Relaxed structures from a DFT study of interstitial B at the Lomer edge dislocation in Si (Fd-3m)

They can include metastable forms and reference structures, such as a clean host or a free molecule. Learned potentials proposed many of the starting structures, and made any amorphous part.

The defect in the dipole's cell (BSi560, charge -1), relaxed in r2SCAN:
561
Lattice="19.118 -19.3038 -1.9265 19.1181 19.3038 1.9234 0 0 15.3992" pbc="T T T"
Si 19.187 -17.247 -0.001
Si 21.206 -15.866 -0.002
Si 17.375 -15.843 -0.001
Si 15.891 -11.674 -0.001
Si 19.624 -11.735 -0.001
Si 23.464 -11.732 -0.002
Si 12.114 -11.565 0.003
Si 25.447 -10.37 -0.003
Si 14.04 -10.298 0.001
Si 17.782 -10.31 -0.001
Si 21.549 -10.341 -0.002
Si 8.275 -6.472 -0.001
Si 12.117 -6.473 -0.002
Si 15.833 -6.305 -0.001
Si 19.551 -6.167 0.005
Si 23.401 -6.162 -0.003
Si 31.296 -6.07 -0.017
Si 27.356 -6.047 -0.004
Si 10.197 -5.238 -0.001
Si 6.492 -5.022 -0.001
Si 13.902 -5.022 -0.002
Si 17.586 -4.807 -0.001
Si 21.418 -4.768 0.012
Si 25.292 -4.742 -0.002
Si 33.34 -4.744 -0.004
Si 29.347 -4.626 -0.027
Si 9.005 -1.244 -0.001
Si 11.388 -1.245 -0.001
Si 5.409 -0.764 0
Si 14.981 -0.763 -0.003
Si 1.536 -0.707 0
Si 18.853 -0.697 -0.002
Si 22.728 -0.654 -0.009
Si 35.897 -0.665 -0.002
Si 26.658 -0.554 0.018
Si 31.954 -0.546 -0.002
Si 24.509 0.8 0.088
Si 27.176 -2.028 1.834
Si 18.842 -18.593 1.924
Si 17.568 -14.485 1.924
Si 21.386 -14.495 1.923
Si 19.522 -13.105 1.923
Si 23.389 -13.135 1.923
Si 15.817 -12.989 1.923
Si 10.191 -9.015 1.924
Si 14.05 -9.009 1.924
Si 17.791 -8.971 1.924
Si 21.556 -8.947 1.923
Si 25.453 -8.936 1.922
Si 29.318 -8.939 1.92
Si 8.262 -7.746 1.925
Si 12.124 -7.748 1.924
Si 15.895 -7.619 1.925
Si 23.477 -7.563 1.924
Si 19.638 -7.544 1.925
Si 27.387 -7.495 1.92
Si 10.198 -3.992 1.924
Si 6.585 -3.72 1.924
Si 13.813 -3.719 1.923
Si 17.406 -3.447 1.923
Si 21.263 -3.379 1.943
Si 25.185 -3.34 1.922
Si 33.471 -3.348 1.922
Si 29.377 -3.193 1.885
Si 8.508 -2.478 1.923
Si 11.888 -2.477 1.924
Si 4.987 -2.098 1.925
Si 15.41 -2.093 1.924
Si 19.213 -2.031 1.927
Si 35.57 -2.021 1.923
Si 31.577 -1.909 1.917
Si 7.933 1.895 1.924
Si 12.442 1.895 1.923
Si 3.93 2.022 1.925
Si 16.437 2.032 1.92
Si 20.275 2.102 1.909
Si 34.503 2.098 1.925
Si 27.571 2.417 1.942
Si 30.98 2.473 1.929
Si 10.188 3.108 1.924
Si 6.037 3.342 1.924
Si 14.333 3.346 1.922
Si 18.264 3.463 1.919
Si 22.068 3.527 1.896
Si 32.904 3.721 1.924
Si 29.258 3.953 1.937
Si 8.254 7.48 1.923
Si 12.128 7.478 1.922
Si 16.031 7.573 1.921
Si 19.857 7.589 1.914
Si 23.606 7.625 1.925
Si 27.371 7.743 1.922
Si 10.194 8.918 1.922
Si 14.055 8.93 1.922
Si 17.94 8.974 1.919
Si 21.719 8.99 1.922
Si 25.45 9.011 1.923
Si 29.304 9.008 1.921
Si 23.682 12.996 1.923
Si 16.112 13.139 1.923
Si 19.977 13.112 1.923
Si 18.113 14.499 1.924
Si 21.929 14.49 1.923
Si 23.095 -1.925 1.956
Si 25.647 3.677 1.955
Si 23.982 2.114 2.061
Si 19.184 -17.247 3.849
Si 21.204 -15.866 3.848
Si 17.37 -15.843 3.848
Si 15.891 -11.675 3.848
Si 19.625 -11.736 3.847
Si 23.466 -11.732 3.847
Si 12.114 -11.565 3.847
Si 25.448 -10.37 3.848
Si 14.04 -10.298 3.848
Si 17.782 -10.311 3.848
Si 21.55 -10.341 3.847
Si 8.277 -6.471 3.849
Si 12.12 -6.471 3.849
Si 15.838 -6.301 3.849
Si 19.557 -6.168 3.848
Si 23.418 -6.155 3.846
Si 27.373 -6.051 3.843
Si 31.296 -6.062 3.848
Si 10.199 -5.237 3.849
Si 6.494 -5.022 3.849
Si 13.905 -5.021 3.848
Si 17.595 -4.805 3.848
Si 21.428 -4.775 3.848
Si 25.326 -4.745 3.846
Si 33.345 -4.745 3.849
Si 9.004 -1.245 3.849
Si 11.385 -1.245 3.849
Si 5.409 -0.764 3.85
Si 14.97 -0.761 3.848
Si 18.823 -0.688 3.848
Si 35.898 -0.667 3.849
Si 22.676 -0.418 3.792
Si 7.544 0.544 3.849
Si 12.836 0.546 3.849
Si 3.6 0.668 3.85
Si 16.764 0.685 3.847
Si 34.082 0.758 3.849
B 23.921 1.216 3.842
Si 28.115 1.152 3.844
Si 10.187 4.57 3.849
Si 6.162 4.74 3.849
Si 14.207 4.743 3.848
Si 18.09 4.828 3.847
Si 21.867 4.867 3.836
Si 33.005 5.025 3.847
Si 29.283 5.218 3.85
Si 8.226 6.033 3.849
Si 12.149 6.033 3.849
Si 16.094 6.177 3.848
Si 19.938 6.238 3.841
Si 23.664 6.31 3.849
Si 27.374 6.472 3.848
Si 31.208 6.456 3.849
Si 21.722 10.324 3.848
Si 25.455 10.295 3.848
Si 14.062 10.36 3.848
Si 17.95 10.357 3.848
Si 16.035 11.738 3.849
Si 19.878 11.746 3.848
Si 23.613 11.684 3.848
Si 12.142 11.803 3.846
Si 22.119 15.846 3.849
Si 18.294 15.869 3.849
Si 20.309 17.252 3.849
Si 29.35 -4.609 3.851
Si 27.049 -0.901 3.854
Si 1.536 -0.707 3.85
Si 31.949 -0.56 3.851
Si 20.574 0.785 3.851
Si 30.499 1.237 3.856
Si 25.596 5.018 3.851
Si 25.044 -0.084 4.726
Si 23.85 2.181 5.626
Si 21.35 -3.337 5.728
Si 23.236 -1.86 5.708
Si 25.607 3.658 5.735
Si 18.843 -18.592 5.774
Si 17.567 -14.485 5.772
Si 21.386 -14.495 5.772
Si 19.522 -13.105 5.772
Si 23.389 -13.135 5.772
Si 15.815 -12.99 5.773
Si 10.193 -9.014 5.774
Si 14.049 -9.01 5.772
Si 17.792 -8.971 5.771
Si 21.558 -8.947 5.77
Si 25.453 -8.935 5.772
Si 29.317 -8.937 5.775
Si 8.262 -7.747 5.774
Si 12.125 -7.748 5.774
Si 15.895 -7.62 5.771
Si 23.479 -7.562 5.769
Si 19.639 -7.545 5.768
Si 27.386 -7.492 5.775
Si 10.205 -3.991 5.774
Si 6.589 -3.721 5.775
Si 13.823 -3.717 5.773
Si 17.435 -3.439 5.77
Si 25.262 -3.373 5.782
Si 33.486 -3.352 5.778
Si 29.429 -3.226 5.835
Si 8.513 -2.479 5.774
Si 11.895 -2.476 5.774
Si 4.991 -2.098 5.775
Si 15.425 -2.094 5.77
Si 19.254 -2.025 5.761
Si 35.578 -2.023 5.775
Si 31.597 -1.916 5.786
Si 7.932 1.896 5.774
Si 12.437 1.895 5.774
Si 3.929 2.023 5.774
Si 16.424 2.033 5.775
Si 20.253 2.106 5.791
Si 34.495 2.1 5.772
Si 27.543 2.399 5.754
Si 30.97 2.482 5.774
Si 10.185 3.109 5.774
Si 6.036 3.342 5.774
Si 14.325 3.347 5.776
Si 18.247 3.464 5.776
Si 21.986 3.6 5.817
Si 32.897 3.726 5.773
Si 29.231 3.946 5.759
Si 8.254 7.48 5.774
Si 12.128 7.479 5.775
Si 16.031 7.574 5.776
Si 19.859 7.587 5.777
Si 23.604 7.625 5.772
Si 27.37 7.742 5.774
Si 10.194 8.92 5.775
Si 14.055 8.931 5.776
Si 17.942 8.973 5.776
Si 21.717 8.991 5.774
Si 25.449 9.01 5.773
Si 29.303 9.008 5.774
Si 23.683 12.996 5.773
Si 16.116 13.137 5.775
Si 19.979 13.111 5.774
Si 18.116 14.499 5.775
Si 21.931 14.49 5.774
Si 27.279 -2.065 5.857
Si 24.533 0.789 7.523
Si 19.191 -17.247 7.699
Si 21.209 -15.866 7.698
Si 17.38 -15.841 7.698
Si 15.89 -11.675 7.697
Si 19.624 -11.735 7.696
Si 23.465 -11.732 7.697
Si 12.111 -11.571 7.69
Si 25.447 -10.37 7.698
Si 14.037 -10.301 7.693
Si 17.782 -10.311 7.695
Si 21.549 -10.34 7.695
Si 8.279 -6.471 7.699
Si 12.121 -6.473 7.699
Si 15.84 -6.303 7.695
Si 19.571 -6.153 7.677
Si 23.416 -6.16 7.695
Si 27.376 -6.06 7.712
Si 31.31 -6.082 7.724
Si 10.2 -5.238 7.698
Si 6.495 -5.022 7.699
Si 13.907 -5.022 7.697
Si 17.597 -4.806 7.69
Si 21.446 -4.753 7.659
Si 25.324 -4.758 7.705
Si 33.347 -4.746 7.706
Si 29.37 -4.646 7.745
Si 9.008 -1.242 7.698
Si 11.391 -1.244 7.699
Si 5.41 -0.764 7.7
Si 14.987 -0.762 7.695
Si 1.537 -0.707 7.7
Si 18.867 -0.692 7.688
Si 35.898 -0.665 7.698
Si 22.736 -0.627 7.684
Si 26.672 -0.58 7.663
Si 31.956 -0.547 7.703
Si 7.545 0.544 7.699
Si 12.846 0.545 7.697
Si 3.601 0.669 7.7
Si 16.791 0.677 7.694
Si 20.669 0.739 7.693
Si 34.087 0.766 7.699
Si 28.105 1.223 7.7
Si 30.487 1.237 7.694
Si 10.187 4.57 7.7
Si 6.163 4.74 7.699
Si 14.208 4.743 7.701
Si 18.089 4.826 7.706
Si 21.86 4.889 7.747
Si 25.569 4.979 7.666
Si 33.003 5.025 7.697
Si 29.276 5.21 7.68
Si 8.226 6.033 7.7
Si 12.148 6.034 7.701
Si 16.094 6.176 7.703
Si 19.928 6.248 7.722
Si 23.666 6.313 7.697
Si 27.353 6.442 7.683
Si 31.202 6.452 7.688
Si 21.723 10.325 7.699
Si 25.456 10.295 7.698
Si 14.063 10.361 7.702
Si 17.951 10.357 7.703
Si 16.036 11.739 7.703
Si 19.879 11.746 7.7
Si 23.614 11.684 7.699
Si 12.142 11.803 7.705
Si 22.122 15.846 7.699
Si 18.3 15.869 7.7
Si 20.313 17.252 7.699
Si 18.843 -18.591 9.624
Si 17.572 -14.483 9.623
Si 21.388 -14.494 9.622
Si 19.525 -13.103 9.622
Si 23.391 -13.135 9.622
Si 15.819 -12.989 9.623
Si 10.188 -9.026 9.621
Si 14.047 -9.015 9.62
Si 17.795 -8.966 9.615
Si 21.554 -8.948 9.619
Si 25.45 -8.938 9.625
Si 29.318 -8.941 9.631
Si 12.121 -7.755 9.621
Si 8.265 -7.747 9.624
Si 15.893 -7.622 9.619
Si 23.475 -7.564 9.619
Si 19.642 -7.535 9.606
Si 27.385 -7.5 9.632
Si 10.198 -3.992 9.623
Si 6.587 -3.719 9.623
Si 13.813 -3.72 9.622
Si 17.404 -3.452 9.617
Si 21.239 -3.416 9.606
Si 25.176 -3.345 9.619
Si 33.462 -3.341 9.626
Si 29.321 -3.129 9.629
Si 8.51 -2.476 9.622
Si 11.888 -2.478 9.623
Si 4.987 -2.097 9.625
Si 15.41 -2.096 9.62
Si 19.212 -2.041 9.612
Si 23.077 -1.995 9.6
Si 35.567 -2.019 9.624
Si 27.066 -1.896 9.617
Si 31.565 -1.9 9.627
Si 7.936 1.895 9.624
Si 12.45 1.894 9.623
Si 3.933 2.023 9.624
Si 16.453 2.026 9.621
Si 20.309 2.07 9.621
Si 24.086 2.08 9.551
Si 34.511 2.101 9.623
Si 27.598 2.465 9.618
Si 30.986 2.473 9.619
Si 10.192 3.108 9.624
Si 6.039 3.342 9.624
Si 14.344 3.343 9.624
Si 18.29 3.447 9.623
Si 22.114 3.48 9.623
Si 25.672 3.71 9.614
Si 32.909 3.721 9.621
Si 29.289 3.98 9.617
Si 8.254 7.48 9.625
Si 12.128 7.479 9.627
Si 16.031 7.574 9.629
Si 19.854 7.595 9.644
Si 23.611 7.626 9.622
Si 27.364 7.727 9.61
Si 10.193 8.92 9.627
Si 14.055 8.931 9.63
Si 17.938 8.979 9.636
Si 21.72 8.989 9.624
Si 25.454 9.011 9.623
Si 29.297 8.998 9.615
Si 23.685 12.996 9.623
Si 16.117 13.138 9.629
Si 19.98 13.112 9.626
Si 18.117 14.499 9.626
Si 21.932 14.49 9.624
Si 19.191 -17.247 11.549
Si 21.209 -15.865 11.548
Si 17.381 -15.84 11.548
Si 15.894 -11.671 11.547
Si 19.624 -11.735 11.547
Si 23.463 -11.732 11.547
Si 25.446 -10.373 11.548
Si 14.039 -10.299 11.549
Si 17.786 -10.304 11.544
Si 21.547 -10.34 11.545
Si 8.276 -6.472 11.548
Si 12.116 -6.476 11.545
Si 15.83 -6.308 11.545
Si 19.542 -6.18 11.541
Si 23.4 -6.162 11.544
Si 27.353 -6.041 11.55
Si 10.197 -5.238 11.548
Si 6.493 -5.021 11.548
Si 13.9 -5.024 11.545
Si 17.583 -4.81 11.543
Si 21.405 -4.789 11.537
Si 25.294 -4.739 11.546
Si 9.006 -1.243 11.548
Si 11.389 -1.245 11.548
Si 5.409 -0.764 11.549
Si 14.984 -0.763 11.546
Si 1.536 -0.707 11.55
Si 18.859 -0.702 11.542
Si 22.732 -0.659 11.535
Si 35.897 -0.664 11.548
Si 26.653 -0.549 11.546
Si 31.951 -0.545 11.55
Si 7.545 0.544 11.549
Si 12.846 0.544 11.547
Si 3.601 0.669 11.55
Si 16.79 0.672 11.545
Si 20.666 0.721 11.541
Si 24.526 0.785 11.535
Si 34.087 0.767 11.548
Si 28.107 1.242 11.546
Si 30.49 1.243 11.548
Si 10.191 4.569 11.549
Si 6.165 4.74 11.549
Si 14.217 4.74 11.549
Si 18.11 4.813 11.548
Si 21.92 4.824 11.55
Si 25.596 5.014 11.54
Si 33.008 5.024 11.547
Si 29.299 5.228 11.544
Si 8.229 6.032 11.549
Si 12.154 6.031 11.55
Si 16.11 6.167 11.549
Si 23.676 6.314 11.548
Si 27.378 6.464 11.545
Si 31.219 6.465 11.545
Si 21.726 10.324 11.549
Si 25.46 10.295 11.548
Si 23.616 11.683 11.548
Si 22.118 15.847 11.549
Si 18.291 15.872 11.55
Si 20.308 17.253 11.549
Si 12.114 -11.569 11.553
Si 31.278 -6.046 11.552
Si 33.333 -4.738 11.551
Si 29.318 -4.582 11.553
Si 19.969 6.207 11.552
Si 14.067 10.355 11.56
Si 17.946 10.366 11.555
Si 16.032 11.743 11.555
Si 19.881 11.745 11.55
Si 12.148 11.792 11.568
Si 18.843 -18.592 13.473
Si 17.569 -14.484 13.474
Si 21.387 -14.494 13.473
Si 19.523 -13.104 13.473
Si 23.389 -13.135 13.472
Si 15.818 -12.988 13.472
Si 10.192 -9.015 13.472
Si 14.048 -9.012 13.474
Si 17.791 -8.969 13.474
Si 21.551 -8.95 13.471
Si 25.447 -8.935 13.471
Si 29.313 -8.936 13.471
Si 8.262 -7.747 13.474
Si 12.124 -7.748 13.472
Si 15.893 -7.62 13.473
Si 23.469 -7.564 13.47
Si 19.637 -7.541 13.475
Si 27.377 -7.491 13.471
Si 10.197 -3.992 13.473
Si 6.585 -3.72 13.473
Si 13.809 -3.722 13.471
Si 17.397 -3.453 13.47
Si 21.227 -3.422 13.468
Si 25.163 -3.344 13.472
Si 33.459 -3.34 13.474
Si 29.313 -3.122 13.477
Si 8.508 -2.477 13.473
Si 11.886 -2.478 13.473
Si 4.987 -2.098 13.474
Si 15.405 -2.097 13.471
Si 19.205 -2.043 13.471
Si 23.066 -2.005 13.465
Si 35.565 -2.019 13.473
Si 27.049 -1.892 13.479
Si 31.562 -1.898 13.474
Si 7.936 1.895 13.474
Si 12.45 1.894 13.472
Si 3.933 2.023 13.474
Si 16.453 2.025 13.47
Si 20.312 2.061 13.471
Si 24.103 2.096 13.503
Si 34.512 2.101 13.473
Si 27.607 2.471 13.474
Si 30.99 2.475 13.475
Si 10.192 3.107 13.473
Si 6.039 3.342 13.474
Si 14.344 3.342 13.472
Si 18.292 3.443 13.472
Si 22.116 3.473 13.477
Si 25.689 3.725 13.476
Si 32.912 3.722 13.473
Si 29.297 3.985 13.475
Si 8.254 7.478 13.475
Si 12.13 7.476 13.475
Si 16.038 7.568 13.472
Si 19.864 7.584 13.466
Si 23.614 7.624 13.475
Si 27.369 7.73 13.478
Si 10.195 8.915 13.477
Si 14.063 8.919 13.476
Si 17.945 8.971 13.471
Si 21.724 8.987 13.473
Si 25.456 9.01 13.473
Si 29.301 9 13.475
Si 23.683 12.998 13.472
Si 16.106 13.145 13.477
Si 19.976 13.114 13.474
Si 18.111 14.501 13.474
Si 21.929 14.491 13.473
Si 7.544 0.544 15.398
Si 12.844 0.545 15.398
Si 3.6 0.669 15.399
Si 16.785 0.675 15.397
Si 20.658 0.729 15.403
Si 34.087 0.766 15.397
Si 28.109 1.235 15.397
Si 30.491 1.241 15.401
Si 10.189 4.568 15.398
Si 6.163 4.74 15.399
Si 14.213 4.741 15.396
Si 18.098 4.822 15.391
Si 21.89 4.855 15.379
Si 25.585 4.991 15.423
Si 33.007 5.025 15.399
Si 29.287 5.214 15.413
Si 8.227 6.031 15.399
Si 12.152 6.03 15.398
Si 16.102 6.171 15.396
Si 19.95 6.227 15.386
Si 23.673 6.311 15.4
Si 27.367 6.451 15.407
Si 31.21 6.457 15.404
Si 21.723 10.325 15.397
Si 25.456 10.295 15.397
Si 14.064 10.357 15.393
Si 17.949 10.36 15.395
Si 16.033 11.739 15.397
Si 19.878 11.746 15.397
Si 23.614 11.685 15.396
Si 12.143 11.797 15.391
Si 22.117 15.847 15.398
Si 18.289 15.871 15.399
Si 20.307 17.253 15.398
